Relaxed structures: P63/mmc Zr3Al3C5(0001) on I4/mmm In(101)

7 cells of Zr3Al3C5(0001) on 7 of In(101), with [5-1-40] along [15-1]; the film is strained by −0.5% and −1.1% in the plane and +0.6% along its normal. The learned potential PET-MAD placed the film on the substrate, for up to three pairs of terminations. DFT then relaxed up to 6 Å on each side of the interface, with the rest of the substrate held and the rest of the film rigid, and the same atoms of each slab alone.

The interface (21 Al, 35 C, 35 In and 21 Zr atoms), relaxed in r2SCAN+rVV10:
112
Lattice="-8.2675 2.8819 0 -6.614 -5.7638 0 0 0 38.4" pbc="T T F"
In -8.268 -4.714 6.557
In -13.228 -1.832 6.557
In -9.921 -1.832 6.557
In -6.614 -1.832 6.557
In -3.307 -1.832 6.557
In -8.268 1.05 6.557
In -4.96 1.05 6.557
In -6.614 -5.7 9.264
In -11.574 -2.818 9.264
In -8.267 -2.818 9.264
In -4.96 -2.818 9.264
In -9.921 0.064 9.264
In -6.614 0.064 9.264
In -3.307 0.064 9.264
In -9.921 -3.795 11.895
In -6.614 -3.795 11.895
In -11.575 -0.913 11.895
In -8.268 -0.913 11.895
In -4.96 -0.913 11.895
In -1.653 -0.913 11.895
In -6.614 1.969 11.895
In -13.305 -1.899 14.514
In -3.329 -1.895 14.549
In -8.297 0.913 14.537
In -4.895 1.019 14.532
In -8.28 -4.755 14.597
In -9.919 -1.904 14.57
In -6.578 -1.922 14.582
In -6.447 0.053 17.014
In -8.198 2.822 17.049
In -11.553 -2.816 17.07
In -4.908 -2.87 17.195
In -9.867 0.008 17.154
In -3.209 -0.009 17.211
In -8.199 -2.814 17.297
Al -9.603 -4.321 19.728
Al -6.472 -3.071 19.733
Al -12.177 -2.244 19.741
Al -3.45 -1.839 19.723
Al -9.122 -0.976 19.736
Al -6.045 0.226 19.74
Al -8.636 2.284 19.741
C -8.406 -2.791 20.443
C -5.796 -4.848 20.504
C -11.474 -4.034 20.504
C -5.331 -1.55 20.511
C -11.009 -0.731 20.51
C -2.26 -0.33 20.498
C -7.933 0.508 20.507
Zr -7.692 -4.58 22.014
Zr -4.62 -3.341 22.031
Zr -10.298 -2.519 22.017
Zr -7.22 -1.279 22.017
Zr -4.154 -0.052 22.025
Zr -9.824 0.776 22.028
Zr -6.75 2.01 22.018
C -9.586 -4.3 23.308
C -6.52 -3.068 23.309
C -12.182 -2.245 23.314
C -3.447 -1.831 23.317
C -9.115 -1.009 23.31
C -6.049 0.224 23.314
C -8.645 2.29 23.312
Zr -5.807 -4.851 24.691
Zr -11.476 -4.027 24.69
Zr -8.406 -2.792 24.688
Zr -5.336 -1.556 24.693
Zr -11.004 -0.734 24.695
Zr -2.263 -0.32 24.692
Zr -7.933 0.502 24.69
C -7.702 -4.58 26.092
C -4.632 -3.344 26.092
C -10.301 -2.521 26.092
C -7.23 -1.286 26.092
C -4.159 -0.051 26.092
C -9.828 0.773 26.092
C -6.757 2.008 26.092
Zr -9.595 -4.306 27.353
Zr -6.524 -3.071 27.353
Zr -12.193 -2.247 27.353
Zr -3.454 -1.836 27.353
Zr -9.123 -1.012 27.353
Zr -6.052 0.223 27.353
Zr -8.65 2.281 27.353
C -5.812 -4.856 28.782
C -11.481 -4.033 28.782
C -8.411 -2.798 28.782
C -5.34 -1.562 28.782
C -11.009 -0.739 28.782
C -2.269 -0.327 28.782
C -7.938 0.496 28.782
Al -7.703 -4.582 29.669
Al -4.632 -3.346 29.669
Al -10.301 -2.523 29.669
Al -7.23 -1.288 29.669
Al -4.16 -0.053 29.669
Al -9.829 0.77 29.669
Al -6.758 2.006 29.669
C -7.697 -4.58 31.635
C -4.627 -3.345 31.635
C -10.296 -2.522 31.635
C -7.225 -1.286 31.635
C -4.154 -0.051 31.635
C -9.823 0.772 31.635
C -6.752 2.007 31.635
Al -5.803 -4.857 31.849
Al -11.472 -4.034 31.849
Al -8.401 -2.799 31.849
Al -5.33 -1.563 31.849
Al -10.999 -0.74 31.849
Al -2.26 -0.328 31.849
Al -7.929 0.495 31.849

The strained slab of P63/mmc Zr3Al3C5(0001) alone (21 Al, 35 C and 21 Zr atoms), relaxed in r2SCAN+rVV10:
77
Lattice="-8.2675 2.8819 0 -6.614 -5.7638 0 0 0 25.6" pbc="T T F"
Al -9.594 -4.301 6.776
Al -6.523 -3.066 6.776
Al -12.193 -2.242 6.776
Al -3.453 -1.83 6.776
Al -9.122 -1.007 6.776
Al -6.051 0.228 6.776
Al -8.649 2.286 6.776
C -5.817 -4.85 7.322
C -11.486 -4.026 7.321
C -8.415 -2.791 7.321
C -5.344 -1.556 7.322
C -11.013 -0.733 7.322
C -2.273 -0.321 7.321
C -7.942 0.502 7.322
Zr -7.704 -4.572 9.03
Zr -4.633 -3.337 9.03
Zr -10.302 -2.514 9.03
Zr -7.231 -1.279 9.03
Zr -4.161 -0.044 9.03
Zr -9.83 0.78 9.03
Zr -6.759 2.015 9.03
C -9.595 -4.297 10.256
C -6.524 -3.062 10.256
C -12.193 -2.239 10.256
C -3.454 -1.827 10.256
C -9.123 -1.004 10.256
C -6.052 0.231 10.256
C -8.65 2.29 10.256
Zr -5.814 -4.845 11.658
Zr -11.484 -4.022 11.658
Zr -8.413 -2.787 11.658
Zr -5.342 -1.552 11.658
Zr -11.011 -0.728 11.658
Zr -2.271 -0.317 11.658
Zr -7.94 0.507 11.658
C -7.712 -4.578 13.05
C -4.641 -3.343 13.05
C -10.31 -2.519 13.05
C -7.24 -1.284 13.05
C -4.169 -0.049 13.05
C -9.838 0.774 13.05
C -6.767 2.009 13.05
Zr -9.605 -4.304 14.311
Zr -6.534 -3.069 14.311
Zr -12.203 -2.246 14.311
Zr -3.463 -1.834 14.311
Zr -9.132 -1.011 14.311
Zr -6.062 0.224 14.311
Zr -8.66 2.283 14.311
C -5.822 -4.854 15.74
C -11.491 -4.031 15.74
C -8.42 -2.796 15.74
C -5.35 -1.561 15.74
C -11.019 -0.737 15.74
C -2.279 -0.326 15.74
C -7.948 0.498 15.74
Al -7.713 -4.58 16.627
Al -4.642 -3.345 16.627
Al -10.311 -2.521 16.627
Al -7.24 -1.286 16.627
Al -4.169 -0.051 16.627
Al -9.838 0.772 16.627
Al -6.768 2.007 16.627
C -7.707 -4.578 18.593
C -4.636 -3.343 18.593
C -10.306 -2.52 18.593
C -7.235 -1.285 18.593
C -4.164 -0.05 18.593
C -9.833 0.774 18.593
C -6.762 2.009 18.593
Al -5.813 -4.855 18.808
Al -11.482 -4.032 18.808
Al -8.411 -2.797 18.808
Al -5.34 -1.562 18.808
Al -11.009 -0.738 18.808
Al -2.269 -0.327 18.808
Al -7.938 0.497 18.808

The interface (21 Al, 35 C, 35 In and 21 Zr atoms), relaxed in r2SCAN+rVV10:
112
Lattice="-8.2675 2.8819 0 -6.614 -5.7638 0 0 0 38.4" pbc="T T F"
In -8.268 -4.714 6.585
In -13.228 -1.832 6.585
In -9.921 -1.832 6.585
In -6.614 -1.832 6.585
In -3.307 -1.832 6.585
In -8.268 1.05 6.585
In -4.96 1.05 6.585
In -6.614 -5.7 9.293
In -11.574 -2.818 9.293
In -8.267 -2.818 9.293
In -4.96 -2.818 9.293
In -9.921 0.064 9.293
In -6.614 0.064 9.293
In -3.307 0.064 9.293
In -9.921 -3.795 11.924
In -6.614 -3.795 11.924
In -11.575 -0.913 11.924
In -8.268 -0.913 11.924
In -4.96 -0.913 11.924
In -1.653 -0.913 11.924
In -6.614 1.969 11.924
In -6.506 -1.993 14.532
In -3.186 -1.869 14.539
In -4.889 0.938 14.55
In -8.153 -4.793 14.709
In -13.097 -1.939 14.688
In -9.84 -1.912 14.731
In -8.144 0.922 14.666
In -9.229 -3.68 17.502
In -14.873 -2.88 17.456
In -6.146 -2.436 17.509
In -11.821 -1.61 17.489
In -3.086 -1.253 17.508
In -8.742 -0.413 17.491
In -5.629 0.809 17.488
C -6.623 -5.758 19.953
Al -5.45 -4.246 19.97
C -9.22 -3.7 19.958
Al -11.116 -3.421 19.953
C -6.152 -2.463 19.962
Al -8.044 -2.187 19.963
C -11.822 -1.641 19.957
C -3.078 -1.233 19.96
Al -4.973 -0.954 19.973
C -8.746 -0.403 19.956
Al -10.641 -0.132 19.976
Al -1.902 0.28 19.968
C -5.674 0.829 19.954
Al -7.569 1.109 19.965
Al -6.623 -5.758 21.98
Al -9.222 -3.696 21.98
Al -6.153 -2.462 21.981
Al -11.82 -1.644 21.98
Al -3.08 -1.229 21.982
Al -8.745 -0.404 21.98
Al -5.674 0.833 21.979
C -5.444 -4.245 22.705
C -11.112 -3.422 22.711
C -8.043 -2.186 22.709
C -4.971 -0.951 22.704
C -10.64 -0.13 22.703
C -1.901 0.284 22.706
C -7.567 1.107 22.706
Zr -7.327 -3.976 24.263
Zr -12.996 -3.154 24.264
Zr -4.257 -2.741 24.263
Zr -9.925 -1.919 24.264
Zr -6.855 -0.683 24.263
Zr -3.784 0.552 24.264
Zr -9.453 1.375 24.263
C -6.622 -5.758 25.517
C -9.22 -3.699 25.517
C -6.149 -2.464 25.517
C -11.819 -1.641 25.517
C -3.079 -1.229 25.517
C -8.748 -0.406 25.517
C -5.677 0.829 25.517
Zr -5.441 -4.248 26.91
Zr -11.111 -3.425 26.91
Zr -8.04 -2.19 26.91
Zr -4.969 -0.954 26.91
Zr -10.638 -0.131 26.91
Zr -1.898 0.281 26.91
Zr -7.567 1.104 26.91
C -7.333 -3.974 28.312
C -13.002 -3.151 28.312
C -4.262 -2.739 28.312
C -9.932 -1.916 28.312
C -6.861 -0.68 28.312
C -3.79 0.555 28.312
C -9.459 1.378 28.312
Zr -6.628 -5.756 29.534
Zr -9.226 -3.698 29.534
Zr -6.156 -2.462 29.534
Zr -11.825 -1.639 29.534
Zr -3.085 -1.227 29.534
Zr -8.754 -0.404 29.534
Zr -5.683 0.831 29.534
C -5.437 -4.247 31.312
C -11.106 -3.424 31.312
C -8.036 -2.189 31.312
C -4.965 -0.954 31.312
C -10.634 -0.13 31.312
C -1.894 0.281 31.312
C -7.563 1.105 31.312
Al -7.331 -3.971 31.766
Al -13 -3.148 31.766
Al -4.26 -2.736 31.766
Al -9.929 -1.913 31.766
Al -6.859 -0.678 31.766
Al -3.788 0.557 31.766
Al -9.457 1.381 31.766

The strained slab of P63/mmc Zr3Al3C5(0001) alone (21 Al, 35 C and 21 Zr atoms), relaxed in r2SCAN+rVV10:
77
Lattice="-8.2675 2.8819 0 -6.614 -5.7638 0 0 0 25.6" pbc="T T F"
Al -5.435 -4.251 6.778
Al -11.104 -3.428 6.778
Al -8.033 -2.192 6.778
Al -4.962 -0.958 6.778
Al -10.631 -0.134 6.778
Al -1.891 0.278 6.778
Al -7.56 1.101 6.778
C -6.617 -5.756 6.987
C -9.215 -3.698 6.987
C -6.144 -2.463 6.987
C -11.813 -1.639 6.987
C -3.073 -1.227 6.987
C -8.742 -0.404 6.987
C -5.671 0.831 6.987
Al -6.62 -5.753 8.955
Al -9.218 -3.695 8.955
Al -6.147 -2.459 8.955
Al -11.816 -1.636 8.955
Al -3.076 -1.224 8.955
Al -8.745 -0.401 8.955
Al -5.675 0.834 8.955
C -5.436 -4.242 9.842
C -11.105 -3.418 9.842
C -8.034 -2.183 9.842
C -4.963 -0.948 9.842
C -10.633 -0.125 9.842
C -1.893 0.287 9.842
C -7.562 1.11 9.842
Zr -7.336 -3.976 11.267
Zr -13.006 -3.153 11.267
Zr -4.266 -2.741 11.267
Zr -9.935 -1.918 11.267
Zr -6.864 -0.682 11.267
Zr -3.793 0.553 11.267
Zr -9.462 1.376 11.267
C -6.624 -5.755 12.584
C -9.222 -3.697 12.584
C -6.151 -2.461 12.584
C -11.821 -1.638 12.584
C -3.081 -1.226 12.584
C -8.75 -0.403 12.584
C -5.679 0.832 12.584
Zr -5.444 -4.245 13.977
Zr -11.113 -3.422 13.977
Zr -8.042 -2.187 13.977
Zr -4.971 -0.952 13.977
Zr -10.64 -0.128 13.977
Zr -1.9 0.283 13.977
Zr -7.569 1.107 13.977
C -7.335 -3.971 15.379
C -13.004 -3.148 15.379
C -4.264 -2.736 15.379
C -9.934 -1.913 15.379
C -6.863 -0.678 15.379
C -3.792 0.557 15.379
C -9.461 1.381 15.379
Zr -6.63 -5.753 16.601
Zr -9.229 -3.695 16.601
Zr -6.158 -2.46 16.601
Zr -11.827 -1.636 16.601
Zr -3.087 -1.225 16.601
Zr -8.756 -0.401 16.601
Zr -5.685 0.834 16.601
C -5.439 -4.244 18.379
C -11.108 -3.421 18.379
C -8.037 -2.186 18.379
C -4.967 -0.951 18.379
C -10.636 -0.127 18.379
C -1.896 0.284 18.379
C -7.565 1.108 18.379
Al -7.333 -3.968 18.832
Al -13.002 -3.145 18.832
Al -4.262 -2.733 18.832
Al -9.931 -1.91 18.832
Al -6.861 -0.675 18.832
Al -3.79 0.56 18.832
Al -9.459 1.384 18.832
